Relaxed structures: Im-3m Ta(111) on R-3m CaGa2As2(10-14)

4 cells of Ta(111) on 2 of CaGa2As2(10-14), with [1-21] along [1-210]; the film is strained by +1.8% and −1.4% in the plane and +0.0% along its normal. The learned potential PET-MAD placed the film on the substrate, for up to three pairs of terminations. DFT then relaxed up to 6 Å on each side of the interface, with the rest of the substrate held and the rest of the film rigid, and the same atoms of each slab alone.

The interface (As32Ca16Ga32Ta52), relaxed in r2SCAN+rVV10:
132
Lattice="7.9522 0 0 0 9.4823 0 0 0 48" pbc="T T F"
As 3.975 5.048 6.848
As 7.951 5.048 6.848
Ga 1.987 3.596 6.866
Ga 5.963 3.596 6.866
Ca 1.985 7.285 7.006
Ca 5.961 7.285 7.006
As 3.974 9.4 6.966
As 7.95 9.4 6.966
Ga 1.987 1.243 7.532
Ga 5.963 1.243 7.532
Ga 0.003 5.274 9.424
Ga 3.979 5.274 9.424
As 1.99 6.713 9.92
As 5.966 6.713 9.92
Ca 0 8.961 9.958
Ca 3.976 8.961 9.958
As 1.99 1.693 10.069
As 5.966 1.693 10.069
Ga 0.001 3.135 10.581
Ga 3.977 3.135 10.581
Ga 1.988 6.947 12.412
Ga 5.964 6.947 12.412
As 0 8.395 12.922
As 3.976 8.395 12.922
Ca 1.988 1.146 12.998
Ca 5.964 1.146 12.998
As 0 3.379 13.074
As 3.976 3.379 13.074
Ga 1.988 4.827 13.585
Ga 5.964 4.827 13.585
Ga 0 8.614 15.425
Ga 3.976 8.614 15.425
As 1.988 0.58 15.935
As 5.964 0.58 15.935
Ca 0 2.813 16.011
Ca 3.976 2.813 16.011
As 1.988 5.047 16.087
As 5.964 5.047 16.087
Ga 0 6.494 16.598
Ga 3.976 6.494 16.598
Ga 1.988 0.799 18.437
Ga 5.964 0.799 18.437
As 0 2.247 18.948
As 3.976 2.247 18.948
Ca 1.988 4.481 19.024
Ca 5.964 4.481 19.024
As 0 6.714 19.1
As 3.976 6.714 19.1
Ga 1.988 8.162 19.611
Ga 5.964 8.162 19.611
Ga 0 2.467 21.45
Ga 3.976 2.467 21.45
As 1.988 3.914 21.961
As 5.964 3.914 21.961
Ca 0 6.148 22.037
Ca 3.976 6.148 22.037
As 1.988 8.381 22.113
As 5.964 8.381 22.113
Ga 0 0.346 22.624
Ga 3.976 0.346 22.624
Ga 1.911 4.24 24.455
Ga 6.036 4.226 24.474
Ca 1.945 7.815 24.938
As 3.993 5.583 24.996
As 3.981 0.563 25.136
As 7.869 0.624 25.107
As 7.942 5.637 25.055
Ca 5.981 7.77 25.137
Ga 1.975 2.028 25.418
Ga 5.861 2.121 25.701
Ga 4.091 5.956 27.471
As 2.053 7.48 27.724
As 2.127 2.675 27.823
Ca 0.215 0.25 27.902
Ca 3.833 0.221 28.112
As 5.866 2.324 28.389
As 5.929 7.485 28.497
Ga 0.154 6.298 28.846
Ga 0.028 3.237 29.041
Ga 3.361 4.629 29.407
Ta 6.093 4.909 29.953
Ta 6.127 0.201 30.313
Ta 2.238 7.338 30.305
Ta 2.194 2.295 30.363
Ta 4.852 2.567 30.977
Ta 0.867 4.885 31.033
Ta 4.866 7.248 31.003
Ta 0.833 0.099 31.214
Ta 3.576 0.134 31.839
Ta 7.508 2.521 31.931
Ta 7.505 7.248 31.92
Ta 3.522 4.891 32.014
Ta 6.167 4.889 32.849
Ta 6.195 0.157 32.967
Ta 2.221 2.506 33.026
Ta 2.221 7.236 32.997
Ta 0.882 0.127 33.927
Ta 4.87 2.54 33.891
Ta 0.845 4.877 33.888
Ta 4.872 7.247 33.894
Ta 3.528 0.142 34.822
Ta 7.488 2.519 34.833
Ta 7.484 7.235 34.825
Ta 3.522 4.89 34.852
Ta 6.148 0.14 35.767
Ta 2.172 2.51 35.767
Ta 6.148 4.881 35.767
Ta 2.172 7.251 35.767
Ta 0.854 0.14 36.721
Ta 4.83 2.511 36.721
Ta 0.854 4.881 36.721
Ta 4.83 7.252 36.721
Ta 3.509 0.14 37.68
Ta 7.485 2.51 37.68
Ta 3.509 4.881 37.68
Ta 7.485 7.251 37.68
Ta 6.17 0.141 38.58
Ta 2.194 2.512 38.58
Ta 6.17 4.883 38.58
Ta 2.194 7.253 38.58
Ta 0.874 0.14 39.69
Ta 4.85 2.511 39.69
Ta 0.874 4.881 39.69
Ta 4.85 7.252 39.69
Ta 3.532 0.14 40.43
Ta 7.508 2.51 40.43
Ta 3.532 4.881 40.43
Ta 7.508 7.251 40.43
Ta 6.192 0.143 41.174
Ta 2.216 2.514 41.174
Ta 6.192 4.885 41.174
Ta 2.216 7.255 41.174

The strained slab of Im-3m Ta(111) alone (Ta52), relaxed in r2SCAN+rVV10:
52
Lattice="7.9522 0 0 0 9.4823 0 0 0 24" pbc="T T F"
Ta 6.187 0.154 6.648
Ta 2.211 2.525 6.648
Ta 6.187 4.895 6.648
Ta 2.211 7.266 6.648
Ta 0.887 0.154 7.365
Ta 4.863 2.524 7.365
Ta 0.887 4.895 7.365
Ta 4.863 7.266 7.365
Ta 3.537 0.154 8.126
Ta 7.514 2.525 8.126
Ta 3.537 4.895 8.126
Ta 7.514 7.266 8.126
Ta 6.206 0.154 9.221
Ta 2.23 2.525 9.221
Ta 6.206 4.895 9.221
Ta 2.23 7.266 9.221
Ta 0.908 0.154 10.136
Ta 4.884 2.525 10.136
Ta 0.908 4.895 10.136
Ta 4.884 7.266 10.136
Ta 3.556 0.154 11.054
Ta 7.532 2.525 11.054
Ta 3.556 4.895 11.054
Ta 7.532 7.266 11.054
Ta 6.206 0.154 11.994
Ta 2.23 2.525 11.994
Ta 6.206 4.895 11.994
Ta 2.23 7.266 11.994
Ta 0.912 0.155 12.949
Ta 4.888 2.525 12.949
Ta 0.912 4.896 12.949
Ta 4.888 7.267 12.949
Ta 3.567 0.154 13.908
Ta 7.543 2.525 13.908
Ta 3.567 4.896 13.908
Ta 7.543 7.266 13.908
Ta 6.228 0.156 14.807
Ta 2.252 2.527 14.807
Ta 6.228 4.897 14.807
Ta 2.252 7.268 14.807
Ta 0.932 0.155 15.918
Ta 4.908 2.526 15.918
Ta 0.932 4.896 15.918
Ta 4.908 7.267 15.918
Ta 3.59 0.154 16.658
Ta 7.566 2.525 16.658
Ta 3.59 4.896 16.658
Ta 7.566 7.266 16.658
Ta 6.25 0.158 17.402
Ta 2.273 2.529 17.402
Ta 6.25 4.899 17.402
Ta 2.273 7.27 17.402
